Computed properties of Ta3NbRu6 (Amm2)

Ta3NbRu6 was modelled from Ta2Ru3 (I4/mmm; itself a constructed crystal) by replacing 25% of the Ta by Nb in an ordered pattern.

Method
The DFT code relaxed the cell in r2SCAN, with the DFT code's soft PAW datasets, plane waves to 500 eV, Gaussian smearing of 0.1 eV. A copy was also relaxed with PBEsol and the machine-learned potential PET-OMat-S.

Computing times, on virtual CPUs of a shared AMD EPYC server
Method | k-points | One run
r2SCAN | 7×7×7 | 2.2 min on 1 CPU
PBEsol | 7×7×7 | 79 s on 1 CPU
PET-OMat-S | n/a | under 1 s on 1 CPU
One run is the wall time to compute the 10-atom cell from scratch, at fixed geometry with those k-points, plus any analysis of its bands, orbitals and charges, which differs between methods.

The density of states is a broadened average over interpolated bands, and can be 20% or more from the value at the Fermi level itself.

Properties
Property | r2SCAN | PBEsol | PET-OMat-S
Formation energy (eV/atom) | −0.273 | −0.181 | −0.200
Volume per atom (Å³) | 15.62 | 15.35 | 15.90
Bulk modulus (GPa) | n/a | 255 | 224
Density of states within 0.4 eV of E_F (states/eV per atom) | 0.61 | 0.70 | n/a
Shear modulus (GPa) | n/a | 80 | 73
Debye temperature from elasticity (K) | n/a | 328 | 317

It has no band gap in r2SCAN, and the states at the Fermi level are mainly Ru d.

Stability
At 0 K, r2SCAN finds no imaginary vibration at the zone centre.

Structure
The crystal is orthorhombic (Amm2). Its primitive cell in extended XYZ format, in Å:
10
Lattice="-3.1674 3.1674 0 -3.168 -3.168 0 1.584 1.584 7.7829" pbc="T T T"
Ru 0 0 0.001
Ru -3.168 0 0.004
Ru 0 0 2.941
Ru -3.168 0 2.948
Ru -1.584 1.584 4.851
Ru -1.584 -1.584 4.848
Nb 0 0 6.109
Ta -3.168 0 6.145
Ta -1.584 1.584 1.644
Ta -1.584 -1.584 1.64